Relaxed point defects in SrLaInS3Se (Pmc21)

Each is one defect in a periodic cell, named by the atoms that it adds and removes. Nearby atoms may have rearranged, and its site needn't be the most stable one. Unless it was free, the lattice is the bulk crystal's, which may come from another functional.

One In vacancy (In11La12S36Se12Sr12, charge -2, atomic moments summing to 0.6 μB), relaxed in r2SCAN+rVV10:
83
Lattice="0 0 11.6082 12.2076 0 0 0 14.7131 0" pbc="T T T"
S 8.13 14.119 0.117
S 0.003 14.192 0.104
S 4.087 14.194 0.09
In 0.05 9.439 0.62
In 4.017 9.437 0.62
In 8.141 9.35 0.572
S 4.068 5.036 0.806
S 12.206 5.027 0.808
S 8.137 5.065 0.805
La 4.077 2.176 1.243
La 12.188 2.152 1.234
La 8.133 2.217 1.255
Se 2.037 11.101 1.648
Se 6.131 11.186 1.574
Se 10.141 11.186 1.576
La 2.031 6.022 2.647
La 6.098 6.036 2.645
La 10.177 6.034 2.643
S 2.036 0.892 2.87
S 6.101 0.871 2.857
S 10.164 0.874 2.868
S 4.075 8.09 2.886
S 8.137 8.126 2.878
S 12.198 8.093 2.885
Sr 0.034 13.314 2.979
Sr 4.034 13.314 2.987
Sr 8.138 13.361 3.089
Se 4.081 3.902 4.034
Se 8.134 3.903 4.026
Se 12.191 3.903 4.037
Sr 2.034 9.562 4.451
Sr 6.092 9.555 4.467
Sr 10.182 9.555 4.468
S 2.034 12.435 5.075
S 6.089 12.407 5.055
S 10.191 12.408 5.058
In 2.032 1.916 5.2
In 6.1 1.961 5.171
In 10.175 1.959 5.176
S 2.033 6.722 5.567
S 6.109 6.742 5.59
S 10.166 6.74 5.589
S 8.136 0.6 5.942
S 4.085 0.608 5.975
S 12.192 0.606 5.991
In 8.137 5.349 6.422
In 0.002 5.352 6.407
In 4.064 5.354 6.407
S 8.135 9.645 6.59
S 0.017 9.654 6.605
S 4.05 9.656 6.604
La 8.14 12.474 7.04
La 0.012 12.489 7.087
La 4.06 12.491 7.08
Se 2.039 3.542 7.37
Se 6.113 3.552 7.374
Se 10.164 3.552 7.373
La 6.094 8.71 8.478
La 10.181 8.713 8.476
La 2.034 8.761 8.523
S 2.041 13.827 8.598
S 6.129 13.816 8.629
S 10.148 13.814 8.634
S 0.013 6.607 8.673
S 4.052 6.604 8.674
S 8.137 6.598 8.693
Sr 8.135 1.333 8.906
Sr 0.01 1.245 9.01
Sr 4.06 1.256 8.991
Se 4.168 10.743 9.811
Se 12.115 10.74 9.813
Se 8.14 10.758 9.818
Sr 2.032 5.174 10.273
Sr 6.094 5.186 10.28
Sr 10.182 5.188 10.28
S 2.04 2.347 10.878
S 6.131 2.35 10.867
S 10.13 2.356 10.863
In 6.031 12.81 10.992
In 10.258 12.847 11.017
S 2.034 7.954 11.415
S 10.2 7.963 11.447
S 6.08 7.962 11.45

One interstitial S atom (In12La12S37Se12Sr12, charge -2), loosely relaxed in r2SCAN+rVV10:
85
Lattice="0 0 11.6082 12.2076 0 0 0 14.7131 0" pbc="T T T"
S 0.025 14.134 0.107
S 4.069 14.143 0.097
S 8.112 14.13 0.105
In 4.069 9.369 0.549
In 0.027 9.389 0.551
In 8.113 9.387 0.553
S 4.07 5.111 0.74
S 0.062 5.123 0.769
S 8.075 5.124 0.766
La 4.071 2.266 1.337
La 8.197 2.274 1.442
La 12.143 2.271 1.444
Se 2.058 11.19 1.526
Se 6.083 11.187 1.531
Se 10.174 11.152 1.508
La 10.171 6.218 2.406
La 2.07 6.059 2.613
La 6.069 6.055 2.614
S 10.173 0.481 2.761
S 0.043 8.223 2.838
S 4.071 8.193 2.841
S 8.091 8.221 2.841
S 2.067 0.794 2.858
S 6.073 0.793 2.861
Sr 0.051 13.268 3.047
Sr 8.087 13.268 3.047
S 10.168 3.573 3.06
Sr 4.07 13.345 3.061
Se 4.063 4.134 3.876
Se 0.732 3.818 4.164
Se 7.397 3.82 4.165
Sr 10.171 9.526 4.468
Sr 2.049 9.554 4.477
Sr 6.09 9.559 4.48
In 10.174 1.832 5.003
S 2.05 12.384 5.082
S 6.087 12.388 5.083
S 10.173 12.359 5.068
In 2.033 1.871 5.251
In 6.106 1.869 5.253
S 10.173 6.638 5.409
S 2.046 6.811 5.67
S 6.091 6.816 5.671
S 4.068 0.611 6.012
S 8.17 0.576 5.977
S 12.173 0.574 5.978
In 0.012 5.3 6.334
In 8.122 5.301 6.331
In 4.067 5.308 6.377
S 4.065 9.683 6.601
S 8.158 9.653 6.588
S 12.186 9.653 6.584
La 4.07 12.497 7.079
La 8.145 12.495 7.051
La 12.202 12.495 7.052
Se 10.17 3.512 7.221
Se 2.09 3.526 7.514
Se 6.032 3.527 7.513
La 2.028 8.639 8.401
La 6.105 8.638 8.399
La 10.175 8.685 8.447
S 8.177 6.57 8.626
S 12.167 6.57 8.629
S 2.032 13.849 8.622
S 6.109 13.849 8.621
S 4.066 6.606 8.674
S 10.173 13.819 8.654
Sr 0.005 1.356 8.979
Sr 4.068 1.373 9.025
Sr 8.133 1.356 8.98
Se 0.012 10.788 9.795
Se 4.075 10.829 9.806
Se 8.135 10.794 9.8
Sr 2.039 5.132 10.248
Sr 6.098 5.133 10.246
Sr 10.172 5.128 10.25
S 10.172 2.325 10.899
In 2.046 12.793 10.947
In 6.092 12.785 10.945
S 2.014 2.317 10.981
S 6.127 2.317 10.977
In 10.173 12.832 11
S 2.045 7.994 11.338
S 6.097 7.992 11.34
S 10.175 7.983 11.355

One interstitial S atom (In12La12S37Se12Sr12, charge -1, atomic moments summing to 0.7 μB), loosely relaxed in r2SCAN+rVV10:
85
Lattice="0 0 11.6082 12.2076 0 0 0 14.7131 0" pbc="T T T"
S 0.017 14.141 0.1
S 4.067 14.147 0.097
S 8.115 14.139 0.099
In 4.069 9.375 0.549
In 0.02 9.391 0.551
In 8.121 9.39 0.552
S 4.069 5.082 0.737
S 0.035 5.104 0.782
S 8.104 5.102 0.782
La 4.068 2.246 1.324
La 8.205 2.254 1.406
La 12.138 2.255 1.407
Se 2.056 11.187 1.523
Se 6.084 11.185 1.525
Se 10.174 11.159 1.513
La 10.174 6.224 2.442
La 2.083 6.096 2.574
La 6.057 6.093 2.574
S 10.173 0.511 2.775
S 2.05 0.8 2.845
S 6.087 0.8 2.846
S 0.041 8.217 2.84
S 4.07 8.207 2.847
S 8.097 8.215 2.841
Sr 0.044 13.258 3.038
Sr 8.091 13.259 3.038
Sr 4.069 13.344 3.062
S 10.165 3.608 3.339
Se 4.07 4.046 3.947
Se 0.662 3.865 4.05
Se 7.474 3.862 4.053
Sr 10.173 9.543 4.474
Sr 2.046 9.557 4.486
Sr 6.094 9.558 4.487
In 10.171 1.711 5.104
S 2.047 12.386 5.079
S 6.089 12.386 5.08
S 10.17 12.378 5.074
In 2.046 1.903 5.199
In 6.082 1.902 5.2
S 10.173 6.67 5.44
S 2.039 6.792 5.638
S 6.1 6.794 5.638
S 0.012 0.57 5.987
S 4.064 0.613 5.981
S 8.12 0.572 5.986
In 0.007 5.325 6.349
In 4.069 5.335 6.391
In 8.13 5.325 6.352
S 8.153 9.647 6.595
S 12.192 9.647 6.593
S 4.068 9.675 6.609
La 4.07 12.498 7.071
La 8.141 12.482 7.059
La 12.203 12.482 7.056
Se 10.174 3.527 7.227
Se 2.076 3.534 7.451
Se 6.063 3.535 7.451
La 2.032 8.649 8.421
La 6.106 8.649 8.42
La 10.174 8.693 8.456
S 8.172 6.582 8.639
S 12.173 6.581 8.638
S 2.03 13.839 8.626
S 6.108 13.84 8.626
S 10.173 13.821 8.648
S 4.068 6.596 8.678
Sr 0.008 1.341 8.978
Sr 8.127 1.34 8.978
Sr 4.068 1.359 8.995
Se 0.018 10.791 9.799
Se 4.075 10.815 9.811
Se 8.131 10.792 9.803
Sr 2.024 5.131 10.239
Sr 6.112 5.133 10.24
Sr 10.172 5.132 10.249
S 10.171 2.32 10.901
S 2.008 2.316 10.968
S 6.129 2.317 10.967
In 2.043 12.791 10.951
In 6.089 12.787 10.95
In 10.169 12.825 10.995
S 2.039 7.975 11.364
S 6.103 7.976 11.366
S 10.176 7.979 11.368

One interstitial Se atom (In12La12S36Se13Sr12, charge -2), relaxed in r2SCAN+rVV10:
85
Lattice="0 0 11.6082 12.2076 0 0 0 14.7131 0" pbc="T T T"
S 0.037 14.093 0.077
S 4.069 14.11 0.077
S 8.094 14.092 0.079
In 0.024 9.345 0.522
In 4.071 9.321 0.525
In 8.116 9.347 0.524
S 4.07 5.067 0.719
S 0.068 5.101 0.752
S 8.072 5.105 0.755
La 4.068 2.225 1.322
La 8.172 2.264 1.406
La 12.171 2.261 1.407
Se 2.069 11.143 1.496
Se 6.066 11.143 1.499
Se 10.173 11.118 1.475
La 10.177 6.192 2.381
La 2.087 6.038 2.593
La 6.052 6.038 2.594
Se 10.172 0.412 2.724
S 2.057 0.762 2.836
S 6.079 0.762 2.838
S 0.044 8.192 2.819
S 4.069 8.172 2.829
S 8.095 8.189 2.819
S 10.172 3.544 3.036
Sr 0.098 13.167 3.01
Sr 8.036 13.17 3.012
Sr 4.064 13.325 3.046
Se 4.068 4.098 3.849
Se 0.744 3.792 4.143
Se 7.396 3.793 4.147
Sr 2.049 9.522 4.464
Sr 6.09 9.522 4.465
Sr 10.172 9.493 4.452
In 10.166 1.836 5.021
S 10.169 12.32 5.047
S 2.057 12.353 5.071
S 6.075 12.354 5.066
In 2.023 1.824 5.235
In 6.103 1.83 5.234
S 10.175 6.601 5.376
S 2.052 6.778 5.648
S 6.089 6.778 5.65
S 4.064 0.565 5.983
S 8.163 0.552 5.989
S 12.17 0.552 5.992
In 0.018 5.269 6.32
In 8.124 5.274 6.319
In 4.068 5.26 6.358
S 4.067 9.644 6.584
S 8.157 9.618 6.567
S 12.189 9.619 6.564
La 8.145 12.458 7.022
La 12.194 12.458 7.022
La 4.07 12.453 7.064
Se 10.168 3.491 7.217
Se 2.085 3.498 7.494
Se 6.029 3.499 7.495
La 2.028 8.608 8.381
La 6.105 8.606 8.377
La 10.176 8.658 8.425
S 8.173 6.545 8.611
S 12.172 6.543 8.612
S 4.068 6.577 8.649
S 2.028 13.81 8.589
S 6.107 13.812 8.59
S 10.17 13.782 8.629
Sr 0.006 1.318 8.976
Sr 4.065 1.342 8.99
Sr 8.128 1.323 8.97
Se 0.023 10.748 9.771
Se 8.12 10.748 9.773
Se 4.07 10.795 9.79
Sr 2.043 5.099 10.221
Sr 6.095 5.1 10.222
Sr 10.172 5.095 10.226
S 10.17 2.296 10.89
In 6.079 12.748 10.913
In 2.057 12.752 10.914
S 2.027 2.287 10.959
S 6.113 2.284 10.957
In 10.169 12.813 10.984
S 10.174 7.942 11.324
S 2.043 7.956 11.311
S 6.101 7.955 11.31

One interstitial Se atom (In12La12S36Se13Sr12, charge -1, atomic moments summing to 0.7 μB), relaxed in r2SCAN+rVV10:
85
Lattice="0 0 11.6082 12.2076 0 0 0 14.7131 0" pbc="T T T"
S 0.03 14.1 0.075
S 4.068 14.11 0.078
S 8.101 14.099 0.075
In 0.019 9.345 0.525
In 4.068 9.324 0.522
In 8.119 9.347 0.526
S 4.068 5.051 0.721
S 0.033 5.078 0.757
S 8.105 5.079 0.759
La 4.069 2.211 1.294
La 8.175 2.242 1.361
La 12.169 2.243 1.364
Se 2.065 11.141 1.492
Se 6.07 11.141 1.494
Se 10.172 11.12 1.478
La 10.175 6.206 2.419
La 2.08 6.064 2.55
La 6.057 6.065 2.552
Se 10.172 0.453 2.745
S 2.049 0.771 2.818
S 6.088 0.77 2.819
S 0.042 8.188 2.824
S 4.068 8.169 2.829
S 8.096 8.187 2.823
Sr 0.087 13.165 3.001
Sr 8.047 13.167 3.004
Sr 4.067 13.321 3.051
S 10.166 3.589 3.332
Se 4.069 4.011 3.921
Se 0.658 3.829 4.041
Se 7.477 3.828 4.042
Sr 2.049 9.526 4.47
Sr 6.089 9.527 4.47
Sr 10.171 9.508 4.458
In 10.169 1.707 5.138
S 10.171 12.336 5.057
S 2.051 12.356 5.064
S 6.083 12.357 5.065
In 2.052 1.862 5.179
In 6.079 1.864 5.179
S 10.172 6.631 5.417
S 2.048 6.756 5.605
S 6.089 6.757 5.608
S 0.019 0.548 5.999
S 8.111 0.548 5.999
S 4.066 0.562 5.966
In 0.014 5.3 6.34
In 8.123 5.299 6.342
In 4.067 5.292 6.376
S 4.069 9.629 6.589
S 8.15 9.614 6.573
S 12.192 9.616 6.57
La 8.14 12.449 7.03
La 12.203 12.449 7.029
La 4.068 12.446 7.051
Se 10.175 3.511 7.229
Se 2.072 3.504 7.43
Se 6.065 3.506 7.431
La 2.029 8.62 8.394
La 6.106 8.622 8.399
La 10.173 8.658 8.429
S 8.16 6.555 8.628
S 12.181 6.554 8.627
S 2.038 13.805 8.595
S 6.098 13.805 8.595
S 10.172 13.783 8.62
S 4.069 6.574 8.657
Sr 0.006 1.302 8.969
Sr 4.066 1.334 8.967
Sr 8.129 1.303 8.969
Se 0.02 10.752 9.781
Se 4.071 10.777 9.791
Se 8.125 10.755 9.783
Sr 2.033 5.096 10.215
Sr 6.103 5.097 10.218
Sr 10.171 5.102 10.22
S 2.014 2.284 10.939
S 6.121 2.283 10.938
S 10.172 2.296 10.892
In 6.082 12.747 10.917
In 2.051 12.751 10.918
In 10.169 12.805 10.975
S 2.04 7.935 11.33
S 6.101 7.935 11.332
S 10.174 7.941 11.336

One interstitial Sr atom (In12La12S36Se12Sr13, charge +2), loosely relaxed in r2SCAN+rVV10:
85
Lattice="0 0 11.6082 12.2076 0 0 0 14.7131 0" pbc="T T T"
S 8.121 14.133 0.023
S 12.187 14.118 0.048
S 4.051 14.129 0.133
In 4.012 9.332 0.555
In 12.185 9.348 0.609
In 8.066 9.372 0.61
S 3.993 5.059 0.72
S 8.064 5.098 0.666
S 12.166 5.057 0.771
La 8.066 2.247 1.233
La 0.003 2.221 1.295
La 4.046 2.23 1.253
Se 2.023 11.149 1.528
Se 6.053 11.166 1.52
Se 10.142 11.163 1.545
La 10.077 6.087 2.441
La 6.003 6.135 2.455
La 1.992 6.076 2.561
S 2.015 0.808 2.816
S 6.102 0.817 2.808
S 10.146 0.786 2.881
S 8.068 8.148 2.871
S 12.148 8.116 2.874
S 3.99 8.187 2.857
Sr 0.08 13.196 2.864
Sr 8.04 13.22 2.854
Sr 4.058 13.363 3.089
Se 7.73 4.034 3.721
Se 0.269 3.941 3.94
Se 4.059 3.914 3.992
Sr 6.038 9.62 4.439
Sr 10.116 9.371 4.519
Sr 1.971 9.56 4.48
In 2.115 2.068 5.038
In 6.005 2.102 5.005
S 10.167 12.289 5
S 1.99 12.406 5.042
S 6.154 12.449 5.047
Sr 9.983 3.054 5.173
In 10.223 14.707 5.236
S 10.062 6.345 5.43
S 5.897 6.85 5.491
S 1.943 6.766 5.578
S 4.09 0.66 5.917
S 0.146 0.614 6.122
S 8.097 0.712 6.09
In 3.973 5.402 6.387
In 7.85 5.687 6.43
In 0.083 5.34 6.594
S 8.109 9.638 6.602
S 12.116 9.636 6.608
S 4.022 9.717 6.6
La 4.067 12.539 6.978
La 0.073 12.421 7.121
La 8.066 12.443 7.113
Se 6.355 3.612 7.278
Se 2.237 3.554 7.36
Se 10.695 3.574 7.874
La 2.008 8.717 8.459
La 6.035 8.734 8.467
La 10.133 8.786 8.565
S 2.07 13.782 8.635
S 6.08 13.827 8.612
S 10.163 13.777 8.553
S 4.027 6.637 8.661
S 8.101 6.701 8.711
S 12.162 6.753 8.731
Sr 4.049 1.32 8.92
Sr 8.172 1.331 9.006
Sr 0.006 1.225 9.08
Se 4.044 10.82 9.84
Se 8.085 10.826 9.849
Se 12.182 10.823 9.856
Sr 1.951 5.133 10.205
Sr 6.041 5.143 10.181
Sr 10.146 5.186 10.279
S 2.02 2.304 10.906
S 6.058 2.316 10.851
In 10.153 12.731 10.933
In 6.05 12.775 10.939
S 10.148 2.28 11.003
In 2.054 12.753 10.962
S 1.983 7.955 11.382
S 6.056 7.962 11.385
S 10.118 7.989 11.432

One interstitial Sr atom (In12La12S36Se12Sr13, charge +3, atomic moments summing to 0.6 μB), loosely relaxed in r2SCAN+rVV10:
85
Lattice="0 0 11.6082 12.2076 0 0 0 14.7131 0" pbc="T T T"
S 8.123 14.079 0.024
S 4.073 14.142 0.142
S 12.174 14.124 0.068
In 3.996 9.35 0.562
In 8.072 9.402 0.624
In 12.184 9.35 0.609
S 3.975 5.068 0.722
S 8.056 5.064 0.747
S 12.172 5.053 0.78
La 8.079 2.089 1.138
La 4.057 2.24 1.249
La 12.203 2.222 1.311
Se 2.022 11.161 1.528
Se 6.046 11.169 1.527
Se 10.151 11.157 1.553
La 5.945 6.247 2.423
La 10.117 6.163 2.431
La 1.972 6.073 2.58
S 2.026 0.825 2.816
S 6.112 0.825 2.836
S 10.142 0.799 2.891
S 12.162 8.147 2.889
S 3.945 8.222 2.871
S 8.068 8.183 2.878
Sr 0.086 13.204 2.884
Sr 8.054 13.201 2.891
Sr 4.055 13.358 3.097
Se 7.826 4.157 3.332
Se 0.217 3.93 3.987
Se 4.1 3.902 3.994
Sr 6.028 9.64 4.45
Sr 10.114 9.404 4.533
Sr 1.961 9.574 4.508
In 5.888 2.002 5.047
In 2.071 2.085 5.038
S 10.179 12.309 5.005
S 1.999 12.404 5.056
S 6.146 12.453 5.062
In 10.255 0.03 5.249
Sr 9.813 3.126 5.188
S 10.053 6.345 5.422
S 5.89 6.852 5.44
S 1.927 6.767 5.572
S 4.018 0.624 5.954
S 8.089 0.674 6.049
S 0.183 0.585 6.138
In 3.96 5.428 6.353
In 7.868 5.868 6.478
In 0.103 5.297 6.59
S 8.101 9.611 6.621
S 12.112 9.628 6.625
S 4.024 9.699 6.615
La 4.069 12.509 6.999
Se 6.563 3.62 7.111
La 0.072 12.411 7.124
La 8.075 12.432 7.109
Se 2.298 3.552 7.363
Se 10.744 3.539 7.859
La 2.006 8.704 8.47
La 6.022 8.767 8.51
S 4.043 6.626 8.642
La 10.143 8.793 8.588
S 6.089 13.814 8.61
S 10.165 13.767 8.555
S 12.155 6.738 8.72
S 2.067 13.738 8.665
S 8.088 6.707 8.79
Sr 8.192 1.317 8.949
Sr 4.02 1.261 8.951
Sr 0.022 1.194 9.088
Se 4.05 10.817 9.852
Se 8.087 10.815 9.855
Se 12.166 10.814 9.87
Sr 1.949 5.128 10.198
Sr 6.004 5.137 10.177
Sr 10.175 5.155 10.269
S 6.064 2.319 10.787
S 2.018 2.302 10.92
In 6.037 12.745 10.929
In 10.174 12.703 10.927
S 10.164 2.269 10.97
In 2.052 12.786 11.009
S 1.98 7.954 11.385
S 6.054 7.954 11.411
S 10.106 7.962 11.45

One interstitial La atom (In12La13S36Se12Sr12, charge +3), loosely relaxed in r2SCAN+rVV10:
85
Lattice="0 0 11.6082 12.2076 0 0 0 14.7131 0" pbc="T T T"
S 4.1 14.056 0.031
S 8.204 14.08 0.048
S 0.045 14.08 0.093
In 0.027 9.305 0.588
In 4.131 9.344 0.626
In 8.226 9.33 0.581
S 8.201 5.013 0.742
S 0.04 5.009 0.796
S 4.133 5.008 0.77
La 0.043 2.167 1.222
La 4.136 2.152 1.202
La 8.201 2.165 1.161
Se 2.082 11.117 1.518
Se 6.157 11.133 1.515
Se 10.228 11.127 1.526
La 10.212 6.037 2.54
La 2.101 6.077 2.513
La 6.188 6.08 2.507
S 6.158 0.656 2.551
S 2.095 0.695 2.69
S 10.22 0.823 2.788
S 0.03 8.104 2.845
S 8.229 8.129 2.839
S 4.141 8.13 2.932
Sr 4.112 13.191 2.918
Sr 0.011 13.259 3.027
Sr 8.231 13.264 2.996
Se 4.178 4.025 3.86
Se 8.286 3.896 3.962
Se 0.176 3.74 4.088
Sr 2.026 9.593 4.403
Sr 6.235 9.643 4.394
Sr 10.235 9.491 4.49
In 1.683 1.627 4.932
La 6.358 1.812 5.008
S 10.219 12.299 5.019
S 2.124 12.434 5.046
S 6.097 12.516 5.047
In 10.243 1.983 5.066
S 1.917 6.726 5.391
S 6.39 6.771 5.378
S 10.251 6.684 5.503
S 8.431 0.467 6.019
S 12.074 0.465 6.004
S 3.838 0.953 6.06
In 4.155 6.919 6.224
In 3.915 3.602 6.39
In 8.288 5.326 6.444
In 12.163 5.328 6.475
S 4.135 9.526 6.556
S 0.084 9.603 6.621
S 8.17 9.629 6.618
La 0.033 12.403 7.011
La 4.103 12.43 7.026
La 8.204 12.441 7.012
Se 10.171 3.506 7.352
Se 6.239 3.541 7.525
Se 1.709 3.53 7.58
La 10.224 8.686 8.467
La 2.026 8.774 8.613
La 6.223 8.774 8.608
S 2.07 13.703 8.595
S 10.232 13.682 8.633
S 6.136 13.765 8.557
S 0.057 6.634 8.692
S 8.178 6.607 8.663
S 4.114 6.678 8.682
Sr 0.03 1.156 8.984
Sr 8.219 1.195 8.957
Sr 4.092 1.118 9.112
Se 4.136 10.781 9.811
Se 0.043 10.761 9.864
Se 8.184 10.778 9.856
Sr 6.157 5.132 10.241
Sr 10.231 5.113 10.222
Sr 2.074 5.129 10.265
S 6.157 2.284 10.838
S 10.241 2.271 10.841
S 2.079 2.274 10.885
In 2.047 12.708 10.938
In 6.172 12.733 10.921
In 10.234 12.716 10.966
S 2.113 7.911 11.441
S 6.152 7.914 11.443
S 10.225 7.91 11.372

One interstitial La atom (In12La13S36Se12Sr12, charge +2, atomic moments summing to 0.6 μB), relaxed in r2SCAN+rVV10:
85
Lattice="0 0 11.6082 12.2076 0 0 0 14.7131 0" pbc="T T T"
S 4.095 14.057 0.033
S 0.05 14.08 0.099
S 8.206 14.078 0.052
In 0.025 9.304 0.591
In 4.128 9.323 0.621
In 8.222 9.331 0.585
S 4.123 5.023 0.72
S 8.207 5.013 0.728
S 0.039 5.008 0.778
La 0.048 2.171 1.227
La 4.133 2.162 1.199
La 8.195 2.166 1.174
Se 2.086 11.12 1.525
Se 6.15 11.137 1.523
Se 10.228 11.131 1.529
La 2.105 6.032 2.526
La 10.215 6.03 2.542
La 6.181 6.052 2.503
S 6.155 0.649 2.556
S 2.097 0.742 2.743
S 10.222 0.82 2.781
S 0.036 8.097 2.841
S 8.224 8.121 2.837
S 4.133 8.107 2.914
Sr 4.104 13.214 2.929
Sr 0.025 13.287 3.045
Sr 8.223 13.276 3.009
Se 4.211 3.953 3.785
Se 8.297 3.894 3.934
Se 0.149 3.757 4.052
Sr 2.04 9.584 4.407
Sr 6.213 9.613 4.404
Sr 10.233 9.485 4.48
In 1.721 1.725 5.007
La 6.323 1.866 5.001
S 10.222 12.297 5.011
S 6.089 12.488 5.047
In 10.233 1.968 5.069
S 2.131 12.428 5.051
S 1.871 6.774 5.394
S 6.393 6.783 5.392
S 10.232 6.681 5.504
S 8.403 0.455 5.983
S 12.088 0.461 5.966
S 3.866 1.012 6.103
In 4.135 6.677 6.296
In 3.971 3.819 6.449
In 8.267 5.323 6.451
In 12.168 5.339 6.458
S 4.128 9.483 6.56
S 0.069 9.618 6.614
S 8.179 9.639 6.608
La 0.034 12.412 7.004
La 4.105 12.396 7.032
La 8.202 12.446 7.003
Se 10.183 3.509 7.334
Se 1.649 3.468 7.53
Se 6.377 3.501 7.558
La 10.222 8.694 8.466
La 2.032 8.77 8.593
La 6.215 8.769 8.584
S 2.073 13.7 8.593
S 10.229 13.683 8.629
S 6.135 13.753 8.563
S 0.051 6.642 8.686
S 8.189 6.627 8.67
S 4.115 6.74 8.789
Sr 8.219 1.198 8.938
Sr 0.023 1.154 8.977
Sr 4.094 1.122 9.097
Se 4.13 10.781 9.818
Se 0.042 10.768 9.863
Se 8.185 10.78 9.854
Sr 2.059 5.116 10.236
Sr 6.169 5.128 10.232
Sr 10.232 5.111 10.208
S 6.159 2.276 10.84
S 10.236 2.269 10.84
S 2.073 2.266 10.877
In 2.05 12.701 10.938
In 6.17 12.731 10.929
In 10.236 12.715 10.967
S 2.093 7.915 11.441
S 6.164 7.921 11.438
S 10.223 7.915 11.368

One interstitial In atom (In13La12S36Se12Sr12, charge +3), loosely relaxed in r2SCAN+rVV10:
85
Lattice="0 0 11.6082 12.2076 0 0 0 14.7131 0" pbc="T T T"
S 8.13 13.733 0.179
S 0.162 14.237 0.193
S 3.906 14.237 0.202
In 8.145 7.813 0.398
In 8.122 11.12 0.486
In 0.098 9.4 0.649
In 3.977 9.409 0.657
S 8.142 5.195 0.776
S 4.089 5.092 0.851
S 12.188 5.091 0.854
La 0.011 2.283 1.265
La 4.055 2.286 1.266
La 8.138 2.284 1.279
Se 2.028 11.214 1.599
Se 10.392 11.255 1.633
Se 5.876 11.248 1.664
La 2.035 6.028 2.698
S 10.163 0.948 2.824
S 6.111 0.955 2.827
La 10.233 5.948 2.831
La 6.043 5.954 2.823
S 2.034 0.992 2.876
S 4.078 8.116 2.872
S 8.139 8.074 2.858
S 12.192 8.116 2.868
Sr 0.025 13.508 3.196
Sr 4.045 13.51 3.201
Sr 8.134 13.545 3.297
Se 8.136 3.925 4.028
Se 4.073 3.929 4.077
Se 12.199 3.925 4.079
Sr 2.034 9.589 4.442
Sr 6.09 9.585 4.449
Sr 10.185 9.586 4.446
S 2.033 12.427 5.098
S 6.1 12.419 5.101
S 10.175 12.42 5.095
In 2.031 1.944 5.224
In 6.086 1.967 5.177
In 10.186 1.964 5.174
S 2.037 6.785 5.592
S 6.115 6.786 5.661
S 10.167 6.783 5.664
S 4.075 0.602 5.929
S 8.137 0.611 5.903
S 12.196 0.598 5.932
In 8.138 5.345 6.445
In 0.038 5.364 6.412
In 4.038 5.367 6.411
S 0.02 9.69 6.593
S 4.045 9.691 6.599
S 8.137 9.672 6.563
La 0.002 12.521 7.073
La 4.067 12.522 7.068
La 8.138 12.508 7.076
Se 2.039 3.554 7.367
Se 6.109 3.569 7.355
Se 10.173 3.57 7.352
La 6.088 8.607 8.316
La 10.188 8.604 8.311
La 2.034 8.674 8.396
S 2.039 13.884 8.637
S 6.118 13.945 8.601
S 10.157 13.93 8.617
S 0.045 6.576 8.663
S 4.025 6.576 8.664
S 8.139 6.551 8.748
Sr 8.139 1.468 8.801
Sr 0.023 1.403 8.892
Sr 4.045 1.412 8.886
Se 8.141 10.576 9.609
Se 4.123 10.937 9.902
Se 12.183 10.921 9.889
Sr 6.025 5.089 10.228
Sr 10.253 5.086 10.226
Sr 2.034 5.203 10.326
S 6.152 2.259 10.906
S 10.122 2.256 10.906
S 2.034 2.388 10.878
In 2.039 12.712 10.906
In 5.768 12.998 10.862
In 10.517 12.966 10.872
S 5.894 7.939 11.217
S 10.393 7.937 11.206
S 2.043 8.027 11.339

One interstitial In atom (In13La12S36Se12Sr12, charge +1), relaxed in r2SCAN+rVV10:
85
Lattice="0 0 11.6082 12.2076 0 0 0 14.7131 0" pbc="T T T"
S 0.141 14.25 0.117
S 3.916 14.257 0.125
S 8.134 13.669 0.246
In 8.142 8.37 0.582
In 0.062 9.385 0.64
In 4.011 9.387 0.64
In 8.132 11.011 0.622
S 0.008 5.061 0.829
S 4.063 5.061 0.827
S 8.137 5.127 0.81
La 0.006 2.269 1.235
La 4.06 2.271 1.241
La 8.135 2.288 1.265
Se 2.036 11.178 1.552
Se 5.682 11.366 1.685
Se 10.593 11.361 1.675
La 2.038 6.004 2.691
S 6.105 0.96 2.829
S 10.169 0.956 2.826
La 6.06 5.938 2.764
La 10.216 5.938 2.762
S 2.032 1.006 2.863
S 0.003 8.08 2.873
S 4.065 8.083 2.873
S 8.138 7.905 3.055
Sr 0.04 13.52 3.18
Sr 4.024 13.523 3.185
Sr 8.133 13.55 3.302
Se 4.07 3.919 4.076
Se 8.139 3.899 4.066
Se 12.205 3.92 4.075
Sr 2.035 9.587 4.427
Sr 6.077 9.582 4.416
Sr 10.198 9.582 4.415
S 2.034 12.425 5.084
S 6.083 12.422 5.089
S 10.189 12.424 5.086
In 2.033 1.969 5.215
In 6.089 1.988 5.177
In 10.184 1.986 5.175
S 2.038 6.778 5.59
S 6.093 6.771 5.646
S 10.187 6.768 5.647
S 4.072 0.61 5.929
S 8.137 0.614 5.901
S 12.201 0.609 5.932
In 0.025 5.377 6.419
In 4.051 5.381 6.421
In 8.139 5.385 6.439
S 8.136 9.624 6.482
S 0.009 9.68 6.578
S 4.059 9.679 6.581
La 8.137 12.475 7.044
La 0.002 12.509 7.066
La 4.068 12.51 7.069
Se 2.042 3.561 7.373
Se 6.111 3.557 7.38
Se 10.171 3.559 7.379
La 2.035 8.68 8.397
La 6.121 8.673 8.365
La 10.157 8.668 8.358
S 2.034 13.87 8.619
S 6.12 13.908 8.626
S 10.157 13.908 8.622
S 0.018 6.589 8.668
S 4.052 6.591 8.669
S 8.138 6.581 8.726
Sr 8.137 1.433 8.804
Sr 0.015 1.377 8.898
Sr 4.052 1.376 8.896
Se 8.16 10.757 9.507
Se 4.097 10.897 9.836
Se 12.205 10.894 9.83
Sr 6.069 5.111 10.254
Sr 10.207 5.109 10.255
Sr 2.034 5.214 10.3
S 6.15 2.255 10.89
S 10.12 2.253 10.89
S 2.034 2.394 10.855
In 2.033 12.713 10.909
In 5.796 12.9 10.898
In 10.474 12.876 10.884
S 5.901 7.88 11.274
S 10.382 7.879 11.272
S 2.039 8.024 11.337
